Relaxed structures from a DFT study of Mg in place of Ga paired with O in place of N at the 180° domain wall on (21-30) in wurtzite GaN

They can include metastable forms and reference structures, such as a clean host or a free molecule. Learned potentials proposed many of the starting structures, and made any amorphous part.

The defect with the wall at one place (Ga107MgN107O), relaxed in r2SCAN+rVV10:
216
Lattice="10.3488 0 0 0 8.4054 0 -0.0001 2.9988 28.1843" pbc="T T T"
N 2.778 0.242 0.393
N 7.952 0.243 0.395
Ga 4.753 0.259 0.398
Ga 9.928 0.26 0.4
N 0.191 2.03 0.748
Ga 2.167 2.011 0.745
N 5.364 2.03 0.745
Ga 7.34 2.013 0.745
N 2.773 5.656 1.444
N 7.947 5.657 1.445
Ga 4.753 5.66 1.452
Ga 9.927 5.66 1.456
Ga 2.144 7.441 1.748
Ga 7.318 7.442 1.748
N 0.205 7.451 1.765
N 5.379 7.451 1.763
Ga 4.73 2.648 2.449
N 2.788 2.65 2.459
N 7.962 2.65 2.459
Ga 9.904 2.648 2.451
N 0.202 4.441 2.808
Ga 2.144 4.446 2.793
N 5.375 4.441 2.805
Ga 7.319 4.447 2.793
N 2.783 8.051 3.491
Ga 4.729 8.054 3.495
N 7.957 8.051 3.492
Ga 9.904 8.055 3.496
N 0.196 1.447 3.844
Ga 2.144 1.443 3.839
N 5.37 1.447 3.842
Ga 7.319 1.443 3.84
N 2.783 5.046 4.533
Ga 4.73 5.046 4.535
N 7.957 5.046 4.534
Ga 9.905 5.046 4.536
N 0.196 6.847 4.878
Ga 2.146 6.848 4.872
N 5.37 6.847 4.877
Ga 7.32 6.848 4.873
N 2.783 2.045 5.576
Ga 4.733 2.045 5.574
N 7.957 2.046 5.576
Ga 9.908 2.045 5.574
N 0.195 3.847 5.921
Ga 2.143 3.847 5.912
N 5.37 3.847 5.92
Ga 7.317 3.847 5.912
N 2.783 7.445 6.611
Ga 4.731 7.449 6.607
N 7.957 7.445 6.611
Ga 9.906 7.449 6.607
N 0.195 0.842 6.962
Ga 2.142 0.838 6.951
N 5.369 0.842 6.962
Ga 7.316 0.838 6.951
N 2.788 4.452 7.648
N 7.962 4.452 7.648
Ga 4.731 4.446 7.654
Ga 9.905 4.446 7.654
N 0.2 6.243 7.995
Ga 2.142 6.244 7.997
N 5.374 6.243 7.994
Ga 7.316 6.244 7.997
N 2.791 1.442 8.689
N 7.966 1.442 8.689
Ga 4.73 1.451 8.698
Ga 9.905 1.451 8.698
N 0.185 3.236 9.009
Ga 2.165 3.232 8.995
N 5.359 3.237 9.009
Ga 7.338 3.232 8.994
N 2.776 6.862 9.707
Ga 4.752 6.881 9.702
N 7.95 6.862 9.707
Ga 9.926 6.881 9.702
Ga 2.166 8.633 10.048
Ga 7.339 8.633 10.047
N 0.19 8.65 10.058
N 5.364 8.65 10.059
N 2.23 3.843 10.842
N 7.405 3.844 10.84
Ga 0.255 3.861 10.844
Ga 5.429 3.861 10.845
Ga 2.843 5.613 11.192
N 4.819 5.632 11.192
Ga 8.017 5.613 11.191
N 9.993 5.631 11.192
Ga 0.257 9.261 11.897
N 2.237 9.256 11.891
Ga 5.431 9.262 11.899
N 7.411 9.257 11.89
Ga 2.866 2.637 12.196
N 4.805 2.647 12.21
Ga 8.038 2.637 12.193
N 9.978 2.646 12.208
Ga 0.281 6.249 12.895
Ga 5.455 6.25 12.897
N 2.223 6.251 12.905
N 7.397 6.251 12.904
Ga 2.868 8.047 13.24
Ga 8.039 8.047 13.239
N 4.81 8.043 13.254
N 9.983 8.042 13.252
N 2.229 3.246 13.94
N 7.402 3.247 13.937
Ga 0.283 3.252 13.932
Ga 5.454 3.251 13.942
Ga 2.868 5.046 14.29
N 4.815 5.049 14.288
Ga 8.039 5.045 14.287
N 9.989 5.048 14.289
Ga 0.288 8.645 14.975
N 2.232 8.647 14.98
Ga 5.454 8.648 14.986
N 7.403 8.648 14.98
Ga 2.869 2.043 15.324
N 4.818 2.046 15.325
Ga 8.037 2.044 15.315
N 9.989 2.04 15.32
Ga 0.282 5.644 16.017
N 2.228 5.648 16.022
Ga 5.452 5.645 16.023
N 7.403 5.647 16.019
N 4.818 7.447 16.369
Ga 8.037 7.447 16.362
Ga 2.871 7.451 16.369
N 9.988 7.45 16.361
Ga 0.297 2.687 17.006
N 2.223 2.64 17.064
Ga 5.454 2.651 17.058
N 7.417 2.65 17.053
N 4.814 4.445 17.406
N 9.99 4.444 17.416
Ga 2.865 4.452 17.42
Ga 8.038 4.457 17.417
Ga 0.3 7.995 18.082
Ga 5.453 8.043 18.106
N 7.415 8.046 18.097
N 2.224 8.063 18.098
O 9.955 9.828 18.348
N 4.845 9.85 18.439
Ga 7.96 9.851 18.446
Ga 2.889 9.86 18.472
N 2.229 5.056 19.141
Ga 5.449 5.05 19.15
N 7.393 5.056 19.134
Ga 0.278 5.061 19.171
Ga 8.039 6.848 19.504
Ga 2.862 6.852 19.504
N 4.811 6.854 19.487
N 9.988 6.887 19.483
N 2.287 10.447 20.17
N 7.428 10.45 20.183
Mg 0.256 10.452 20.193
Ga 5.453 10.453 20.197
Ga 2.865 3.83 20.531
N 4.826 3.852 20.53
Ga 8.05 3.869 20.54
N 9.959 3.926 20.531
N 2.226 7.447 21.227
Ga 5.448 7.446 21.234
N 7.391 7.436 21.224
Ga 0.271 7.452 21.257
N 4.825 9.247 21.576
Ga 8.051 9.232 21.596
N 9.959 9.196 21.624
Ga 2.862 9.26 21.562
Ga 0.269 4.44 22.258
N 2.225 4.443 22.261
Ga 5.447 4.446 22.273
N 7.39 4.444 22.272
Ga 2.858 6.242 22.614
N 4.807 6.246 22.614
Ga 8.043 6.241 22.619
N 9.987 6.235 22.631
Ga 0.266 9.832 23.306
N 2.224 9.844 23.307
Ga 5.446 9.848 23.316
N 7.39 9.849 23.316
Ga 2.857 3.241 23.645
Ga 8.042 3.241 23.649
N 4.806 3.245 23.653
N 9.987 3.238 23.653
N 2.223 6.842 24.348
Ga 5.449 6.848 24.346
N 7.397 6.844 24.348
Ga 0.273 6.848 24.352
Ga 2.862 8.642 24.686
N 4.81 8.644 24.699
Ga 8.043 8.643 24.692
N 9.987 8.643 24.718
Ga 0.274 3.841 25.386
N 2.218 3.849 25.381
Ga 5.45 3.843 25.388
N 7.393 3.849 25.383
Ga 2.864 5.641 25.734
N 4.807 5.64 25.731
Ga 8.04 5.641 25.736
N 9.981 5.637 25.736
N 2.217 9.245 26.427
N 7.389 9.246 26.429
Ga 0.278 9.254 26.444
Ga 5.451 9.254 26.436
Ga 2.843 11.035 26.73
N 4.823 11.04 26.744
Ga 8.018 11.036 26.732
N 9.998 11.041 26.748
Ga 0.255 6.277 27.442
N 2.232 6.259 27.444
Ga 5.43 6.278 27.439
N 7.406 6.261 27.445
Ga 2.843 8.031 27.785
N 4.818 8.047 27.796
Ga 8.019 8.032 27.787
N 9.994 8.046 27.803

The defect with the wall at one place (Ga107MgN107O), relaxed in r2SCAN+rVV10:
216
Lattice="10.3488 0 0 0 8.4054 0 -0.0001 2.9988 28.1843" pbc="T T T"
N 2.783 0.243 0.39
N 7.958 0.242 0.392
Ga 4.759 0.26 0.395
Ga 9.933 0.26 0.394
N 0.195 2.03 0.742
Ga 2.171 2.012 0.74
N 5.369 2.031 0.742
Ga 7.345 2.012 0.742
N 2.777 5.656 1.44
Ga 4.757 5.661 1.449
N 7.952 5.655 1.441
Ga 9.931 5.66 1.447
Ga 2.15 7.442 1.743
Ga 7.322 7.441 1.745
N 0.21 7.45 1.758
N 5.383 7.451 1.76
Ga 4.733 2.649 2.446
Ga 9.907 2.648 2.444
N 2.791 2.65 2.454
N 7.965 2.65 2.455
N 0.205 4.441 2.801
Ga 2.149 4.446 2.789
N 5.378 4.442 2.803
Ga 7.32 4.446 2.79
N 2.785 8.051 3.486
Ga 4.734 8.056 3.491
N 7.959 8.05 3.49
Ga 9.905 8.056 3.482
N 0.199 1.447 3.838
Ga 2.149 1.444 3.837
N 5.373 1.448 3.838
Ga 7.321 1.444 3.839
N 2.785 5.047 4.529
Ga 4.734 5.047 4.535
N 7.956 5.046 4.53
Ga 9.9 5.044 4.524
N 0.199 6.844 4.87
Ga 2.151 6.848 4.865
Ga 7.319 6.848 4.874
N 5.37 6.85 4.875
N 2.785 2.046 5.568
Ga 4.736 2.044 5.572
N 7.96 2.047 5.572
Ga 9.906 2.042 5.567
N 0.2 3.849 5.91
Ga 2.151 3.846 5.912
N 5.37 3.846 5.919
Ga 7.317 3.849 5.918
N 7.965 7.444 6.614
N 2.771 7.455 6.602
Ga 4.734 7.455 6.608
Ga 9.89 7.491 6.555
N 0.198 0.843 6.966
N 5.374 0.844 6.956
Ga 2.15 0.857 6.966
Ga 7.323 0.851 6.969
N 2.773 4.445 7.647
Ga 9.888 4.394 7.631
N 7.964 4.462 7.647
Ga 4.734 4.442 7.656
O 0.233 6.227 7.897
Ga 2.228 6.25 7.995
N 5.343 6.249 7.988
Ga 7.299 6.258 8.021
Ga 4.739 1.449 8.699
N 2.795 1.455 8.683
N 7.958 1.454 8.69
Ga 9.91 1.46 8.72
N 0.2 3.286 9.033
N 5.377 3.252 9.036
Ga 2.149 3.247 9.054
Ga 7.326 3.251 9.053
N 2.76 6.849 9.732
N 7.901 6.846 9.72
Ga 4.735 6.852 9.746
Mg 9.932 6.852 9.742
Ga 7.323 8.634 10.08
N 0.229 8.731 10.08
Ga 2.139 8.674 10.09
N 5.362 8.657 10.079
N 2.796 3.835 10.774
Ga 4.74 3.845 10.783
N 7.962 3.845 10.777
Ga 9.917 3.852 10.806
Ga 2.137 5.631 11.145
N 5.363 5.646 11.125
Ga 7.325 5.659 11.112
N 0.229 5.595 11.174
N 2.798 9.248 11.821
N 7.963 9.247 11.81
Ga 9.919 9.244 11.807
Ga 4.741 9.25 11.822
N 0.201 2.634 12.18
Ga 2.145 2.64 12.168
N 5.381 2.645 12.164
Ga 7.33 2.641 12.164
N 2.798 6.248 12.866
Ga 4.742 6.247 12.865
N 7.964 6.243 12.856
Ga 9.922 6.231 12.856
N 0.201 8.043 13.203
Ga 2.146 8.046 13.198
N 5.382 8.049 13.203
Ga 7.331 8.045 13.194
N 2.791 3.243 13.897
Ga 4.739 3.247 13.895
N 7.965 3.241 13.898
Ga 9.915 3.248 13.902
Ga 2.145 5.042 14.242
N 5.378 5.043 14.249
Ga 7.326 5.041 14.236
N 0.201 5.043 14.268
Ga 4.738 8.648 14.938
Ga 9.914 8.645 14.936
N 2.795 8.654 14.932
N 7.97 8.653 14.931
N 0.207 2.036 15.286
Ga 2.148 2.041 15.285
N 5.381 2.039 15.28
Ga 7.324 2.04 15.284
N 2.799 5.645 15.979
N 7.971 5.644 15.977
Ga 4.737 5.653 15.986
Ga 9.91 5.653 15.993
N 0.19 7.44 16.298
Ga 2.169 7.435 16.282
N 5.365 7.439 16.294
Ga 7.345 7.434 16.28
N 2.782 2.66 16.994
Ga 4.758 2.677 16.989
N 7.956 2.658 16.994
Ga 9.933 2.676 16.992
Ga 2.169 4.431 17.336
N 5.37 4.447 17.346
Ga 7.345 4.43 17.334
N 0.194 4.445 17.352
N 2.236 8.046 18.129
N 7.41 8.045 18.127
Ga 0.26 8.063 18.134
Ga 5.435 8.062 18.132
Ga 2.848 9.816 18.479
N 4.824 9.833 18.479
Ga 8.021 9.815 18.479
N 9.997 9.833 18.483
Ga 0.261 5.058 19.19
N 2.241 5.054 19.179
Ga 5.435 5.058 19.186
N 7.415 5.053 19.178
Ga 2.87 6.84 19.482
N 4.809 6.849 19.497
Ga 8.044 6.839 19.482
N 9.983 6.849 19.499
Ga 0.284 10.452 20.185
N 2.226 10.453 20.193
Ga 5.458 10.451 20.183
N 7.4 10.453 20.193
Ga 2.869 3.845 20.527
N 4.813 3.839 20.54
Ga 8.044 3.844 20.527
N 9.987 3.839 20.542
N 2.231 7.449 21.226
N 7.406 7.449 21.226
Ga 0.284 7.452 21.23
Ga 5.458 7.452 21.229
Ga 2.869 9.247 21.574
Ga 8.044 9.246 21.574
N 4.818 9.251 21.576
N 9.992 9.251 21.578
Ga 0.283 4.444 22.271
N 2.231 4.444 22.268
Ga 5.458 4.444 22.269
N 7.405 4.444 22.268
Ga 2.868 6.246 22.607
N 4.818 6.245 22.611
Ga 8.042 6.246 22.607
N 9.992 6.245 22.612
Ga 0.281 9.848 23.309
N 2.231 9.849 23.31
Ga 5.455 9.848 23.308
N 7.405 9.849 23.31
Ga 2.871 3.245 23.646
Ga 8.045 3.244 23.646
N 4.818 3.245 23.654
N 9.993 3.245 23.655
Ga 0.282 6.847 24.341
N 2.231 6.843 24.345
Ga 5.457 6.847 24.341
N 7.405 6.843 24.345
Ga 2.872 8.641 24.685
N 4.819 8.645 24.696
Ga 8.046 8.641 24.685
N 9.993 8.645 24.696
Ga 0.283 3.844 25.388
N 2.226 3.849 25.382
Ga 5.457 3.844 25.388
N 7.4 3.849 25.382
Ga 2.872 5.642 25.731
N 4.814 5.641 25.729
Ga 8.046 5.642 25.731
N 9.988 5.641 25.729
N 2.222 9.245 26.423
N 7.397 9.245 26.424
Ga 0.283 9.254 26.432
Ga 5.458 9.254 26.432
Ga 2.85 11.035 26.728
N 4.829 11.04 26.743
Ga 8.023 11.035 26.729
N 10.003 11.04 26.743
Ga 0.262 6.279 27.436
N 2.238 6.26 27.441
Ga 5.436 6.279 27.436
N 7.412 6.26 27.441
Ga 2.849 8.031 27.781
N 4.824 8.048 27.793
Ga 8.022 8.031 27.782
N 9.998 8.048 27.792

The defect with the wall at one place (Ga107MgN107O), relaxed in r2SCAN+rVV10:
216
Lattice="10.3488 0 0 0 8.4054 0 -0.0001 2.9988 28.1843" pbc="T T T"
N 2.782 0.242 0.392
N 7.956 0.243 0.392
Ga 4.757 0.259 0.395
Ga 9.931 0.259 0.396
N 0.194 2.029 0.744
Ga 2.17 2.011 0.742
N 5.367 2.03 0.743
Ga 7.344 2.012 0.742
N 2.776 5.656 1.441
Ga 4.756 5.66 1.449
N 7.951 5.656 1.441
Ga 9.93 5.66 1.449
Ga 2.148 7.441 1.745
Ga 7.322 7.442 1.745
N 0.208 7.45 1.761
N 5.383 7.45 1.76
Ga 4.733 2.648 2.446
Ga 9.908 2.648 2.447
N 2.791 2.649 2.456
N 7.966 2.65 2.455
N 0.205 4.441 2.803
Ga 2.148 4.446 2.79
N 5.379 4.441 2.802
Ga 7.322 4.446 2.789
N 2.786 8.05 3.489
Ga 4.733 8.054 3.492
N 7.961 8.051 3.488
Ga 9.908 8.054 3.492
N 0.2 1.447 3.839
Ga 2.148 1.443 3.837
N 5.374 1.447 3.839
Ga 7.322 1.443 3.836
N 2.787 5.045 4.531
Ga 4.734 5.045 4.532
N 7.961 5.045 4.53
Ga 9.908 5.045 4.532
N 0.2 6.846 4.873
Ga 2.15 6.847 4.87
N 5.374 6.847 4.874
Ga 7.324 6.847 4.869
N 2.787 2.045 5.573
Ga 4.737 2.045 5.571
N 7.961 2.045 5.571
Ga 9.911 2.045 5.57
N 0.199 3.846 5.917
Ga 2.147 3.846 5.91
N 5.373 3.847 5.917
Ga 7.321 3.846 5.908
N 2.786 7.445 6.608
Ga 4.735 7.449 6.604
N 7.961 7.445 6.606
Ga 9.909 7.449 6.601
Ga 2.147 0.838 6.949
Ga 7.319 0.838 6.946
N 0.2 0.841 6.957
N 5.372 0.842 6.958
N 2.791 4.45 7.646
N 7.966 4.451 7.644
Ga 4.735 4.446 7.652
Ga 9.909 4.445 7.651
N 0.205 6.242 7.989
Ga 2.148 6.244 7.995
N 5.378 6.243 7.991
Ga 7.319 6.243 7.991
N 2.795 1.441 8.689
N 7.97 1.443 8.682
Ga 4.735 1.451 8.695
Ga 9.907 1.453 8.688
N 0.188 3.236 9.007
Ga 2.171 3.233 8.997
N 5.362 3.236 9.006
Ga 7.34 3.233 8.992
N 2.782 6.861 9.704
Ga 4.759 6.88 9.702
N 7.954 6.862 9.7
Ga 9.926 6.879 9.691
N 0.192 8.647 10.05
Ga 2.177 8.629 10.048
Ga 7.344 8.634 10.038
N 5.372 8.651 10.054
N 2.231 3.845 10.842
N 7.407 3.844 10.836
Ga 0.258 3.858 10.844
Ga 5.429 3.857 10.847
Ga 2.85 5.615 11.194
N 4.824 5.631 11.19
Ga 8.012 5.613 11.185
N 9.991 5.634 11.183
Ga 0.267 9.307 11.853
N 2.223 9.252 11.895
Ga 5.436 9.266 11.896
N 7.435 9.262 11.878
Ga 2.862 2.642 12.211
N 4.803 2.644 12.207
Ga 8.035 2.652 12.208
N 9.976 2.652 12.221
Ga 0.301 6.198 12.879
Ga 5.454 6.245 12.902
N 2.218 6.268 12.899
N 7.408 6.25 12.899
N 4.837 8.044 13.242
Ga 7.959 8.05 13.243
O 9.948 8.024 13.152
Ga 2.887 8.061 13.268
N 2.227 3.256 13.939
N 7.39 3.257 13.932
Ga 0.278 3.268 13.978
Ga 5.448 3.254 13.954
Ga 8.037 5.046 14.305
Ga 2.86 5.051 14.305
N 4.808 5.056 14.286
N 9.985 5.091 14.284
N 2.284 8.645 14.971
N 7.426 8.647 14.983
Mg 0.255 8.652 15
Ga 5.453 8.652 15.001
Ga 2.86 2.029 15.329
N 4.823 2.051 15.329
Ga 8.046 2.069 15.338
N 9.956 2.126 15.33
N 2.224 5.646 16.027
Ga 5.446 5.645 16.034
N 7.389 5.636 16.024
Ga 0.269 5.653 16.058
N 4.823 7.446 16.376
Ga 8.048 7.431 16.397
N 9.956 7.395 16.426
Ga 2.86 7.46 16.363
Ga 0.266 2.64 17.059
N 2.223 2.642 17.062
Ga 5.445 2.646 17.073
N 7.388 2.643 17.073
Ga 2.855 4.441 17.414
N 4.805 4.446 17.414
Ga 8.04 4.44 17.419
N 9.985 4.435 17.431
Ga 0.265 8.031 18.105
N 2.222 8.043 18.106
Ga 5.445 8.047 18.114
N 7.388 8.048 18.116
Ga 2.852 9.845 18.45
N 4.803 9.848 18.454
Ga 8.037 9.845 18.454
N 9.984 9.841 18.454
N 2.22 5.044 19.148
Ga 5.446 5.046 19.147
N 7.395 5.046 19.148
Ga 0.27 5.046 19.154
Ga 2.857 6.846 19.491
N 4.806 6.845 19.497
Ga 8.038 6.847 19.497
N 9.984 6.844 19.517
Ga 0.271 10.445 20.183
N 2.221 10.447 20.188
Ga 5.446 10.447 20.185
N 7.396 10.448 20.189
Ga 2.859 3.843 20.53
N 4.809 3.844 20.533
Ga 8.035 3.843 20.531
N 9.983 3.841 20.539
Ga 0.274 7.447 21.235
N 2.224 7.446 21.23
Ga 5.447 7.446 21.227
N 7.396 7.447 21.231
Ga 2.86 9.247 21.571
N 4.81 9.248 21.575
Ga 8.036 9.247 21.573
N 9.984 9.248 21.579
Ga 0.274 4.443 22.267
N 2.223 4.444 22.266
Ga 5.448 4.443 22.264
N 7.397 4.444 22.267
Ga 2.862 6.245 22.611
N 4.811 6.244 22.615
Ga 8.037 6.245 22.612
N 9.985 6.243 22.622
Ga 0.274 9.848 23.309
N 2.224 9.848 23.31
Ga 5.448 9.847 23.307
N 7.398 9.848 23.31
Ga 2.865 3.243 23.645
Ga 8.04 3.244 23.646
N 4.812 3.245 23.653
N 9.987 3.245 23.656
Ga 0.277 6.846 24.346
N 2.226 6.843 24.348
Ga 5.452 6.847 24.342
N 7.4 6.843 24.348
Ga 2.867 8.642 24.686
N 4.814 8.645 24.696
Ga 8.041 8.642 24.686
N 9.988 8.645 24.698
Ga 0.278 3.844 25.389
N 2.221 3.849 25.382
Ga 5.452 3.844 25.387
N 7.396 3.849 25.382
Ga 2.868 5.641 25.733
N 4.81 5.64 25.73
Ga 8.042 5.642 25.733
N 9.984 5.64 25.733
N 2.219 9.245 26.425
N 7.393 9.245 26.425
Ga 0.28 9.254 26.433
Ga 5.454 9.254 26.432
Ga 2.846 11.035 26.729
N 4.826 11.04 26.743
Ga 8.021 11.035 26.729
N 10 11.04 26.744
Ga 0.259 6.278 27.439
N 2.235 6.26 27.443
Ga 5.433 6.278 27.437
N 7.409 6.26 27.443
Ga 2.846 8.031 27.782
N 4.821 8.048 27.793
Ga 8.021 8.031 27.782
N 9.996 8.047 27.794

The defect with the wall at one place (Ga107MgN107O), relaxed in r2SCAN+rVV10:
216
Lattice="10.3488 0 0 0 8.4054 0 -0.0001 2.9988 28.1843" pbc="T T T"
N 2.782 0.242 0.392
N 7.956 0.243 0.392
Ga 4.757 0.259 0.395
Ga 9.931 0.259 0.396
N 0.194 2.029 0.743
Ga 2.17 2.012 0.741
N 5.368 2.03 0.742
Ga 7.344 2.012 0.741
N 2.777 5.655 1.442
Ga 4.757 5.66 1.449
N 7.951 5.656 1.442
Ga 9.931 5.66 1.45
Ga 2.148 7.441 1.745
Ga 7.322 7.441 1.745
N 0.209 7.45 1.761
N 5.383 7.45 1.76
Ga 4.734 2.648 2.445
Ga 9.908 2.648 2.445
N 2.792 2.65 2.455
N 7.966 2.65 2.454
N 0.206 4.441 2.804
Ga 2.149 4.446 2.791
N 5.38 4.441 2.804
Ga 7.323 4.446 2.791
N 2.787 8.05 3.489
Ga 4.734 8.053 3.492
N 7.961 8.05 3.489
Ga 9.908 8.053 3.492
N 0.201 1.446 3.837
Ga 2.149 1.443 3.835
N 5.375 1.447 3.837
Ga 7.323 1.443 3.834
N 2.787 5.045 4.532
Ga 4.735 5.046 4.533
N 7.962 5.045 4.532
Ga 9.909 5.046 4.533
N 0.201 6.847 4.875
Ga 2.151 6.847 4.87
N 5.375 6.847 4.876
Ga 7.325 6.847 4.87
N 2.788 2.045 5.569
Ga 4.737 2.044 5.566
N 7.963 2.045 5.567
Ga 9.911 2.044 5.565
N 0.201 3.844 5.918
Ga 2.15 3.845 5.914
N 5.375 3.844 5.918
Ga 7.324 3.845 5.913
N 2.788 7.447 6.61
Ga 4.738 7.447 6.609
N 7.962 7.448 6.609
Ga 9.912 7.447 6.607
Ga 2.149 0.843 6.948
Ga 7.321 0.843 6.944
N 0.201 0.844 6.953
N 5.374 0.844 6.954
N 2.787 4.442 7.65
Ga 4.736 4.446 7.647
N 7.962 4.442 7.649
Ga 9.91 4.446 7.646
N 0.201 6.245 7.996
Ga 2.149 6.241 7.987
N 5.374 6.245 7.997
Ga 7.32 6.241 7.984
N 2.793 1.449 8.684
Ga 4.737 1.444 8.689
Ga 9.909 1.446 8.681
N 7.968 1.45 8.679
N 0.205 3.239 9.034
Ga 2.149 3.243 9.039
N 5.378 3.24 9.033
Ga 7.319 3.242 9.035
N 2.8 6.845 9.724
N 7.97 6.845 9.722
Ga 4.741 6.853 9.737
Ga 9.906 6.852 9.728
N 0.189 8.637 10.039
Ga 2.179 8.632 10.033
N 5.368 8.641 10.044
Ga 7.345 8.635 10.025
N 2.778 3.86 10.748
Ga 4.755 3.874 10.745
N 7.955 3.86 10.742
Ga 9.926 3.875 10.74
N 0.194 5.649 11.087
Ga 2.179 5.635 11.087
N 5.371 5.645 11.095
Ga 7.343 5.63 11.082
Ga 0.27 9.313 11.836
N 2.219 9.244 11.884
Ga 5.436 9.267 11.882
N 7.429 9.252 11.868
Ga 2.842 2.616 12.247
N 4.819 2.626 12.23
Ga 8.011 2.626 12.244
N 9.989 2.634 12.246
Ga 0.271 6.212 12.925
N 2.225 6.272 12.926
Ga 5.434 6.253 12.941
N 7.431 6.253 12.921
O 9.946 8.029 13.147
N 4.833 8.049 13.237
Ga 7.961 8.044 13.237
Ga 2.886 8.053 13.263
N 2.221 3.26 13.945
Ga 5.446 3.252 13.948
N 7.383 3.26 13.939
Ga 0.276 3.264 13.973
N 4.801 5.048 14.289
Ga 8.034 5.047 14.301
Ga 2.857 5.054 14.298
N 9.976 5.079 14.292
N 2.284 8.648 14.967
Mg 0.255 8.659 14.999
Ga 5.452 8.657 14.999
N 7.426 8.651 14.978
Ga 2.861 2.028 15.335
N 4.822 2.054 15.332
Ga 8.046 2.068 15.345
N 9.955 2.129 15.335
N 2.223 5.645 16.028
Ga 5.445 5.645 16.038
N 7.387 5.634 16.026
Ga 0.27 5.652 16.063
N 4.821 7.446 16.372
Ga 8.046 7.431 16.392
N 9.955 7.396 16.421
Ga 2.858 7.46 16.358
Ga 0.265 2.641 17.061
N 2.221 2.643 17.064
Ga 5.443 2.646 17.074
N 7.386 2.644 17.075
Ga 2.853 4.443 17.415
N 4.803 4.446 17.416
Ga 8.038 4.442 17.419
N 9.983 4.436 17.434
Ga 0.263 8.032 18.103
N 2.22 8.044 18.104
Ga 5.444 8.048 18.111
N 7.386 8.048 18.113
Ga 2.851 9.845 18.451
N 4.802 9.848 18.455
Ga 8.035 9.845 18.455
N 9.982 9.841 18.456
N 2.219 5.045 19.149
Ga 5.445 5.047 19.148
N 7.393 5.047 19.149
Ga 0.269 5.047 19.156
Ga 2.855 6.847 19.49
N 4.805 6.846 19.496
Ga 8.036 6.848 19.496
N 9.983 6.845 19.515
Ga 0.27 10.445 20.184
N 2.22 10.447 20.188
Ga 5.445 10.447 20.186
N 7.394 10.448 20.189
Ga 2.858 3.843 20.53
N 4.808 3.844 20.533
Ga 8.034 3.844 20.532
N 9.982 3.841 20.54
Ga 0.273 7.447 21.234
N 2.223 7.447 21.229
Ga 5.446 7.447 21.226
N 7.395 7.447 21.23
Ga 2.86 9.248 21.572
N 4.809 9.248 21.576
Ga 8.035 9.248 21.573
N 9.983 9.249 21.58
Ga 0.273 4.443 22.267
N 2.223 4.444 22.267
Ga 5.448 4.444 22.264
N 7.397 4.445 22.267
Ga 2.861 6.245 22.61
N 4.81 6.244 22.614
Ga 8.036 6.245 22.612
N 9.985 6.243 22.621
Ga 0.273 9.848 23.309
N 2.224 9.848 23.31
Ga 5.448 9.847 23.307
N 7.398 9.848 23.31
Ga 2.864 3.244 23.645
Ga 8.039 3.244 23.646
N 4.812 3.245 23.653
N 9.986 3.245 23.656
Ga 0.277 6.847 24.345
N 2.225 6.843 24.347
Ga 5.451 6.847 24.342
N 7.399 6.843 24.348
Ga 2.866 8.642 24.686
N 4.813 8.645 24.696
Ga 8.041 8.642 24.686
N 9.988 8.645 24.698
Ga 0.278 3.844 25.389
N 2.221 3.849 25.382
Ga 5.452 3.844 25.387
N 7.396 3.849 25.382
Ga 2.868 5.642 25.732
N 4.81 5.64 25.73
Ga 8.042 5.642 25.733
N 9.984 5.64 25.733
N 2.219 9.245 26.425
N 7.393 9.245 26.425
Ga 0.28 9.254 26.434
Ga 5.454 9.254 26.432
Ga 2.846 11.035 26.729
N 4.826 11.04 26.743
Ga 8.021 11.035 26.729
N 10 11.039 26.744
Ga 0.259 6.278 27.438
N 2.235 6.26 27.442
Ga 5.433 6.278 27.436
N 7.409 6.261 27.442
Ga 2.847 8.031 27.783
N 4.822 8.048 27.793
Ga 8.021 8.031 27.783
N 9.996 8.047 27.794
